Relaxed structures: Pnma Pt2Ge3(100) on Fm-3m Au(110)

5 cells of Pt2Ge3(100) on 9 of Au(110), with [011] along [1-11]; the film is strained by +4.7% and −3.5% in the plane and −0.1% along its normal. The learned potential PET-MAD placed the film on the substrate, for up to three pairs of terminations. DFT then relaxed up to 6 Å on each side of the interface, with the rest of the substrate held and the rest of the film rigid, and the same atoms of each slab alone.

The interface (72 Au, 60 Ge and 40 Pt atoms), relaxed in r2SCAN+rVV10:
172
Lattice="-5.8147 4.1116 0 -8.722 -12.3348 0 0 0 40.32" pbc="T T F"
Au -10.17 -10.283 6.7
Au -13.077 -6.171 6.7
Au -10.17 -6.171 6.7
Au -7.262 -6.171 6.7
Au -10.17 -2.059 6.7
Au -7.262 -2.059 6.7
Au -4.355 -2.059 6.7
Au -7.262 2.052 6.7
Au -4.355 2.052 6.7
Au -11.625 -8.227 7.959
Au -8.717 -8.227 7.959
Au -11.625 -4.115 7.959
Au -8.717 -4.115 7.959
Au -5.81 -4.115 7.959
Au -8.717 -0.004 7.959
Au -5.81 -0.004 7.959
Au -2.903 -0.004 7.959
Au -5.81 4.108 7.959
Au -10.172 -10.28 9.543
Au -13.079 -6.169 9.543
Au -10.172 -6.169 9.543
Au -7.264 -6.169 9.543
Au -10.172 -2.057 9.543
Au -7.264 -2.057 9.543
Au -4.357 -2.057 9.543
Au -7.264 2.054 9.543
Au -4.357 2.054 9.543
Au -11.628 -8.223 10.957
Au -8.72 -8.223 10.957
Au -11.628 -4.111 10.957
Au -8.72 -4.111 10.957
Au -5.813 -4.111 10.957
Au -8.72 0.001 10.957
Au -5.813 0.001 10.957
Au -2.906 0.001 10.957
Au -5.813 4.112 10.957
Au -10.18 -10.322 12.438
Au -13.081 -6.182 12.376
Au -10.17 -6.135 12.413
Au -7.268 -2.101 12.395
Au -4.364 -2.047 12.37
Au -7.223 -6.146 12.476
Au -10.18 -2.088 12.496
Au -1.441 -2.018 12.457
Au -4.361 2.053 12.454
Au -8.727 -8.211 13.731
Au -8.695 -0.005 13.725
Au -11.636 -8.254 13.807
Au -5.823 0.029 13.82
Au -5.821 -8.211 13.909
Au -8.711 -4.159 13.9
Au -2.873 0.018 13.901
Au -0.032 -0.043 13.931
Au -5.761 -4.135 13.952
Au -4.262 -2.066 15.149
Au -7.348 -10.296 15.177
Au -7.372 -2.066 15.21
Au -10.146 -6.216 15.293
Au -10.236 -10.246 15.401
Au -4.432 2.026 15.393
Au -7.128 -6.012 15.466
Au -10.211 -2.321 15.626
Au -7.22 2.075 15.612
Au -3.069 -4.167 16.449
Au -8.61 -8.194 16.47
Au -11.88 -8.102 16.602
Au -5.685 -0.269 16.63
Au -11.591 -4.485 16.825
Au -2.906 -0.02 16.837
Au -8.837 -12.164 17.002
Au -8.642 -4.332 17.036
Au -5.909 -3.275 17.169
Pt -7.286 -6.675 18.3
Pt -4.568 -5.331 18.313
Pt -4.472 2.191 18.266
Pt -7.331 0.752 18.438
Pt -10.182 -8.601 18.547
Ge -6.331 -1.478 19.038
Ge -9.165 -10.752 19.08
Ge -6.379 -8.788 19.239
Ge -9.239 -3.188 19.175
Ge -3.463 0.183 19.265
Ge -3.47 -3.64 19.788
Ge -12.171 -8.59 19.875
Ge -9.147 -6.846 19.851
Ge -6.317 -5.217 19.957
Ge -6.237 2.212 19.953
Pt -13.151 -6.432 20.751
Pt -10.281 -4.797 20.802
Pt -7.342 -3.082 20.791
Pt -4.519 -1.525 20.754
Pt -1.537 0.161 20.835
Ge -8.409 -8.379 21.74
Ge -8.441 -0.965 21.718
Ge -11.336 -10.035 21.767
Ge -5.509 -6.743 21.785
Ge -5.508 0.656 21.78
Ge -11.261 -6.46 22.445
Ge -8.355 -4.778 22.438
Ge -2.575 -1.526 22.43
Ge -14.152 -8.08 22.453
Ge -5.444 -3.165 22.453
Pt -10.221 -8.511 23.471
Pt -7.338 -6.864 23.495
Pt -4.401 -5.212 23.49
Pt -7.35 0.523 23.471
Pt -4.421 2.179 23.506
Pt -7.65 -9.99 23.701
Pt -10.558 -4.233 23.701
Pt -7.65 -2.589 23.701
Pt -4.743 -0.944 23.701
Pt -1.836 0.701 23.701
Ge -12.43 -7.94 24.736
Ge -9.522 -6.295 24.736
Ge -6.615 -4.65 24.736
Ge -3.708 -3.006 24.736
Ge -6.615 2.75 24.736
Ge -9.454 -10.124 25.437
Ge -6.546 -8.479 25.437
Ge -9.454 -2.723 25.437
Ge -6.546 -1.078 25.437
Ge -3.639 0.566 25.437
Pt -10.527 -7.972 26.382
Pt -7.619 -6.327 26.382
Pt -4.712 -4.682 26.382
Pt -7.619 1.074 26.382
Pt -4.712 2.719 26.382
Ge -8.671 -11.621 27.322
Ge -11.579 -5.865 27.322
Ge -8.671 -4.22 27.322
Ge -5.764 -2.576 27.322
Ge -2.857 -0.931 27.322
Ge -11.578 -9.566 28.029
Ge -8.671 -7.921 28.029
Ge -5.763 -6.277 28.029
Ge -8.671 -0.521 28.029
Ge -5.763 1.124 28.029
Pt -7.625 -10.028 28.947
Pt -10.532 -4.272 28.947
Pt -7.625 -2.627 28.947
Pt -4.717 -0.982 28.947
Pt -1.81 0.662 28.947
Ge -12.357 -8.074 29.921
Ge -9.45 -6.429 29.921
Ge -6.543 -4.784 29.921
Ge -3.635 -3.14 29.921
Ge -6.543 2.616 29.921
Ge -9.511 -10.01 30.654
Ge -6.604 -8.365 30.654
Ge -9.511 -2.609 30.654
Ge -6.604 -0.964 30.654
Ge -3.696 0.681 30.654
Pt -10.539 -7.969 31.692
Pt -7.632 -6.324 31.692
Pt -4.724 -4.68 31.692
Pt -7.632 1.076 31.692
Pt -4.724 2.721 31.692
Pt -13.098 -6.478 31.806
Pt -10.191 -4.834 31.806
Pt -7.283 -3.189 31.806
Pt -4.376 -1.544 31.806
Pt -1.469 0.1 31.806
Ge -11.27 -10.116 32.959
Ge -8.362 -8.471 32.959
Ge -5.455 -6.826 32.959
Ge -8.362 -1.07 32.959
Ge -5.455 0.574 32.959
Ge -14.167 -8 33.555
Ge -11.26 -6.355 33.555
Ge -8.352 -4.71 33.555
Ge -5.445 -3.066 33.555
Ge -2.538 -1.421 33.555

The strained slab of Pnma Pt2Ge3(100) alone (60 Ge and 40 Pt atoms), relaxed in r2SCAN+rVV10:
100
Lattice="-5.8147 4.1116 0 -8.722 -12.3348 0 0 0 28.8" pbc="T T F"
Pt -10.167 -8.546 6.902
Pt -7.273 -6.843 6.882
Pt -4.353 -5.271 6.902
Pt -7.27 0.546 6.877
Pt -4.378 2.173 6.894
Ge -6.35 -8.954 7.471
Ge -6.332 -1.559 7.472
Ge -3.454 0.064 7.504
Ge -9.249 -10.636 7.584
Ge -9.244 -3.243 7.595
Ge -12.108 -8.489 8.284
Ge -9.208 -6.837 8.274
Ge -6.287 -5.189 8.292
Ge -3.392 -3.555 8.268
Ge -6.307 2.212 8.287
Pt -13.146 -6.394 9.189
Pt -10.361 -4.819 9.204
Pt -7.321 -3.095 9.193
Pt -4.5 -1.501 9.186
Pt -1.628 0.127 9.209
Ge -11.341 -10.031 10.139
Ge -8.412 -8.373 10.131
Ge -5.521 -6.745 10.135
Ge -8.412 -0.971 10.132
Ge -5.516 0.661 10.129
Ge -14.185 -8.098 10.837
Ge -8.374 -4.805 10.827
Ge -11.268 -6.489 10.895
Ge -5.446 -3.185 10.885
Ge -2.565 -1.548 10.875
Pt -10.214 -8.544 11.883
Pt -7.32 -6.871 11.885
Pt -4.406 -5.254 11.881
Pt -7.31 0.513 11.886
Pt -4.421 2.162 11.884
Pt -7.651 -10.016 12.104
Pt -10.559 -4.26 12.104
Pt -7.651 -2.615 12.104
Pt -4.744 -0.971 12.104
Pt -1.837 0.674 12.104
Ge -12.431 -7.966 13.14
Ge -9.523 -6.322 13.14
Ge -6.616 -4.677 13.14
Ge -3.708 -3.032 13.14
Ge -6.616 2.724 13.14
Ge -9.454 -10.151 13.84
Ge -6.547 -8.506 13.84
Ge -9.454 -2.75 13.84
Ge -6.547 -1.105 13.84
Ge -3.64 0.54 13.84
Pt -10.528 -7.998 14.785
Pt -7.62 -6.354 14.785
Pt -4.713 -4.709 14.785
Pt -7.62 1.047 14.785
Pt -4.713 2.692 14.785
Ge -8.672 -11.648 15.725
Ge -11.58 -5.892 15.725
Ge -8.672 -4.247 15.725
Ge -5.765 -2.602 15.725
Ge -2.858 -0.958 15.725
Ge -11.579 -9.593 16.433
Ge -8.671 -7.948 16.433
Ge -5.764 -6.304 16.433
Ge -8.671 -0.547 16.433
Ge -5.764 1.097 16.433
Pt -7.626 -10.055 17.35
Pt -10.533 -4.298 17.35
Pt -7.626 -2.654 17.35
Pt -4.718 -1.009 17.35
Pt -1.811 0.635 17.35
Ge -12.358 -8.1 18.324
Ge -9.451 -6.456 18.324
Ge -6.543 -4.811 18.324
Ge -3.636 -3.167 18.324
Ge -6.543 2.59 18.324
Ge -9.512 -10.036 19.057
Ge -6.605 -8.392 19.057
Ge -9.512 -2.635 19.057
Ge -6.605 -0.991 19.057
Ge -3.697 0.654 19.057
Pt -10.54 -7.996 20.095
Pt -7.633 -6.351 20.095
Pt -4.725 -4.707 20.095
Pt -7.633 1.05 20.095
Pt -4.726 2.694 20.095
Pt -13.099 -6.505 20.209
Pt -10.192 -4.86 20.209
Pt -7.285 -3.216 20.209
Pt -4.377 -1.571 20.209
Pt -1.47 0.074 20.209
Ge -11.271 -10.142 21.363
Ge -8.363 -8.498 21.363
Ge -5.456 -6.853 21.363
Ge -8.363 -1.097 21.363
Ge -5.456 0.548 21.363
Ge -14.168 -8.026 21.958
Ge -11.261 -6.382 21.958
Ge -8.353 -4.737 21.958
Ge -5.446 -3.092 21.958
Ge -2.539 -1.448 21.958

The interface (72 Au, 60 Ge and 40 Pt atoms), relaxed in r2SCAN+rVV10:
172
Lattice="-5.8147 4.1116 0 -8.722 -12.3348 0 0 0 40.32" pbc="T T F"
Au -10.17 -10.283 6.792
Au -13.077 -6.171 6.792
Au -10.17 -6.171 6.792
Au -7.262 -6.171 6.792
Au -10.17 -2.059 6.792
Au -7.262 -2.059 6.792
Au -4.355 -2.059 6.792
Au -7.262 2.052 6.792
Au -4.355 2.052 6.792
Au -11.625 -8.227 8.05
Au -8.717 -8.227 8.05
Au -11.625 -4.115 8.05
Au -8.717 -4.115 8.05
Au -5.81 -4.115 8.05
Au -8.717 -0.004 8.05
Au -5.81 -0.004 8.05
Au -2.903 -0.004 8.05
Au -5.81 4.108 8.05
Au -10.172 -10.28 9.634
Au -13.079 -6.169 9.634
Au -10.172 -6.169 9.634
Au -7.264 -6.169 9.634
Au -10.172 -2.057 9.634
Au -7.264 -2.057 9.634
Au -4.357 -2.057 9.634
Au -7.264 2.054 9.634
Au -4.357 2.054 9.634
Au -11.628 -8.223 11.049
Au -8.72 -8.223 11.049
Au -11.628 -4.111 11.049
Au -8.72 -4.111 11.049
Au -5.813 -4.111 11.049
Au -8.72 0.001 11.049
Au -5.813 0.001 11.049
Au -2.906 0.001 11.049
Au -5.813 4.112 11.049
Au -10.21 -10.281 12.493
Au -7.277 -10.27 12.5
Au -10.182 -6.184 12.546
Au -7.246 -6.171 12.505
Au -10.161 -2.04 12.493
Au -7.251 -2.034 12.509
Au -4.368 2.041 12.507
Au -1.48 -2.061 12.566
Au -4.363 -2.037 12.568
Au -11.671 -8.191 13.95
Au -8.714 -8.198 13.912
Au -11.597 -4.137 13.95
Au -8.695 -4.133 13.87
Au -2.909 -4.066 13.949
Au -0.058 -0.001 13.877
Au -5.787 -4.105 13.978
Au -5.811 0.03 13.981
Au -2.944 -0.047 14.064
Au -10.218 -10.212 15.302
Au -10.142 -2.1 15.332
Au -7.184 -6.224 15.385
Au -12.984 -6.108 15.388
Au -7.129 -2.047 15.369
Au -4.41 2.092 15.362
Au -10.187 -6.131 15.527
Au -4.345 -2.105 15.609
Au -1.508 -1.97 15.676
Au -8.677 -12.16 16.638
Au -8.57 -4.06 16.6
Au -8.681 -8.297 16.715
Au -8.653 -0.165 16.737
Au -5.725 0.015 16.912
Au -11.576 -8.193 17.023
Au -5.725 -7.807 17.287
Au -5.69 -4.675 17.265
Au -2.92 1.207 17.492
Ge -10.571 -5.914 18.214
Ge -4.679 -2.388 18.237
Ge -1.884 -1.053 18.171
Ge -13.592 -7.631 18.861
Ge -7.773 -4.284 18.871
Ge -7.789 -7.927 18.981
Ge -7.711 -0.423 18.999
Ge -10.432 -9.48 19.068
Ge -4.64 -6.286 19.12
Ge -4.923 1.069 19.077
Pt -11.504 -7.374 20.128
Pt -8.963 -6.02 20.1
Pt -5.614 -3.979 20.09
Pt -2.934 -2.474 20.083
Pt -6.15 3 20.104
Pt -11.451 -4.321 20.315
Pt -5.574 -1.039 20.345
Pt -2.665 0.635 20.319
Pt -8.355 -9.931 20.442
Pt -8.299 -2.438 20.408
Ge -12.43 -9.588 21.24
Ge -6.583 -6.254 21.217
Ge -3.605 -4.631 21.475
Ge -6.536 0.934 21.511
Ge -9.423 -8.037 21.631
Ge -9.524 -4.103 21.996
Ge -9.548 -11.559 22.061
Ge -3.716 -0.841 22.083
Ge -12.393 -5.797 22.166
Ge -6.591 -2.535 22.185
Pt -11.448 -7.986 23.015
Pt -8.388 -6.213 22.998
Pt -5.599 -4.682 22.996
Pt -2.632 -2.969 23.041
Pt -5.532 2.776 22.997
Ge -10.334 -10.029 23.952
Ge -7.427 -8.384 23.952
Ge -10.334 -2.628 23.952
Ge -7.427 -0.984 23.952
Ge -4.519 0.661 23.952
Ge -13.241 -7.975 24.654
Ge -10.334 -6.33 24.654
Ge -7.427 -4.686 24.654
Ge -4.519 -3.041 24.654
Ge -1.612 -1.396 24.654
Pt -8.48 -9.982 25.596
Pt -11.387 -4.225 25.596
Pt -8.48 -2.581 25.596
Pt -5.573 -0.936 25.596
Pt -2.665 0.708 25.596
Ge -12.462 -9.472 26.54
Ge -9.554 -7.827 26.54
Ge -6.647 -6.183 26.54
Ge -3.74 -4.538 26.54
Ge -6.647 1.218 26.54
Ge -9.481 -11.655 27.244
Ge -12.388 -5.899 27.244
Ge -9.481 -4.255 27.244
Ge -6.573 -2.61 27.244
Ge -3.666 -0.965 27.244
Pt -11.356 -7.964 28.276
Pt -8.449 -6.319 28.276
Pt -5.541 -4.674 28.276
Pt -2.634 -3.03 28.276
Pt -5.541 2.726 28.276
Pt -8.776 -9.441 28.506
Pt -5.868 -7.797 28.506
Pt -8.776 -2.041 28.506
Pt -5.868 -0.396 28.506
Pt -2.961 1.249 28.506
Ge -13.547 -7.405 29.525
Ge -10.639 -5.761 29.525
Ge -7.732 -4.116 29.525
Ge -4.825 -2.471 29.525
Ge -1.917 -0.827 29.525
Ge -10.586 -9.581 30.238
Ge -7.678 -7.936 30.238
Ge -4.771 -6.292 30.238
Ge -7.678 -0.535 30.238
Ge -4.771 1.109 30.238
Pt -11.648 -7.409 31.201
Pt -8.741 -5.764 31.201
Pt -5.834 -4.12 31.201
Pt -2.926 -2.475 31.201
Pt -5.834 3.281 31.201
Ge -9.812 -11.084 32.118
Ge -6.905 -9.439 32.118
Ge -9.812 -3.683 32.118
Ge -6.905 -2.038 32.118
Ge -3.998 -0.393 32.118
Ge -12.702 -8.937 32.886
Ge -9.795 -7.292 32.886
Ge -6.888 -5.647 32.886
Ge -3.98 -4.003 32.886
Ge -6.888 1.753 32.886
Pt -8.843 -9.391 33.489
Pt -5.935 -7.746 33.489
Pt -8.843 -1.99 33.489
Pt -5.935 -0.345 33.489
Pt -3.028 1.299 33.489

The strained slab of Pnma Pt2Ge3(100) alone (60 Ge and 40 Pt atoms), relaxed in r2SCAN+rVV10:
100
Lattice="-5.8147 4.1116 0 -8.722 -12.3348 0 0 0 28.8" pbc="T T F"
Ge -13.491 -7.498 6.827
Ge -10.583 -5.854 6.827
Ge -7.676 -4.209 6.827
Ge -4.769 -2.565 6.827
Ge -1.861 -0.92 6.827
Ge -10.597 -9.525 7.581
Ge -7.689 -7.88 7.581
Ge -4.782 -6.236 7.581
Ge -7.689 -0.48 7.581
Ge -4.782 1.165 7.581
Pt -11.663 -7.336 8.579
Pt -8.755 -5.692 8.579
Pt -5.848 -4.047 8.579
Pt -2.941 -2.402 8.579
Pt -5.848 3.354 8.579
Pt -8.418 -10.036 8.747
Pt -11.325 -4.28 8.747
Pt -8.418 -2.635 8.747
Pt -5.51 -0.991 8.747
Pt -2.603 0.654 8.747
Ge -12.358 -9.584 9.805
Ge -9.45 -7.939 9.805
Ge -6.543 -6.295 9.805
Ge -3.635 -4.65 9.805
Ge -6.543 1.106 9.805
Ge -9.49 -11.576 10.54
Ge -12.397 -5.819 10.54
Ge -9.49 -4.175 10.54
Ge -6.582 -2.53 10.54
Ge -3.675 -0.885 10.54
Pt -11.352 -7.946 11.474
Pt -8.444 -6.302 11.474
Pt -5.537 -4.657 11.474
Pt -2.63 -3.012 11.474
Pt -5.537 2.744 11.474
Ge -10.324 -10.035 12.393
Ge -7.417 -8.39 12.393
Ge -10.324 -2.634 12.393
Ge -7.417 -0.989 12.393
Ge -4.509 0.655 12.393
Ge -13.231 -7.981 13.096
Ge -10.324 -6.336 13.096
Ge -7.417 -4.691 13.096
Ge -4.509 -3.047 13.096
Ge -1.602 -1.402 13.096
Pt -8.47 -9.988 14.038
Pt -11.377 -4.231 14.038
Pt -8.47 -2.587 14.038
Pt -5.563 -0.942 14.038
Pt -2.655 0.703 14.038
Ge -12.452 -9.478 14.982
Ge -9.544 -7.833 14.982
Ge -6.637 -6.188 14.982
Ge -3.73 -4.544 14.982
Ge -6.637 1.212 14.982
Ge -9.471 -11.661 15.685
Ge -12.378 -5.905 15.685
Ge -9.471 -4.26 15.685
Ge -6.563 -2.616 15.685
Ge -3.656 -0.971 15.685
Pt -11.346 -7.969 16.718
Pt -8.439 -6.325 16.718
Pt -5.531 -4.68 16.718
Pt -2.624 -3.036 16.718
Pt -5.531 2.721 16.718
Pt -8.766 -9.447 16.947
Pt -5.858 -7.803 16.947
Pt -8.766 -2.046 16.947
Pt -5.858 -0.402 16.947
Pt -2.951 1.243 16.947
Ge -13.537 -7.411 17.966
Ge -10.629 -5.766 17.966
Ge -7.722 -4.122 17.966
Ge -4.815 -2.477 17.966
Ge -1.907 -0.832 17.966
Ge -10.576 -9.587 18.679
Ge -7.668 -7.942 18.679
Ge -4.761 -6.298 18.679
Ge -7.668 -0.541 18.679
Ge -4.761 1.103 18.679
Pt -11.638 -7.415 19.642
Pt -8.731 -5.77 19.642
Pt -5.824 -4.126 19.642
Pt -2.916 -2.481 19.642
Pt -5.824 3.275 19.642
Ge -9.802 -11.089 20.56
Ge -6.895 -9.445 20.56
Ge -9.802 -3.689 20.56
Ge -6.895 -2.044 20.56
Ge -3.988 -0.399 20.56
Ge -12.692 -8.943 21.328
Ge -9.785 -7.298 21.328
Ge -6.878 -5.653 21.328
Ge -3.97 -4.009 21.328
Ge -6.878 1.748 21.328
Pt -8.833 -9.397 21.931
Pt -5.925 -7.752 21.931
Pt -8.833 -1.996 21.931
Pt -5.925 -0.351 21.931
Pt -3.018 1.293 21.931
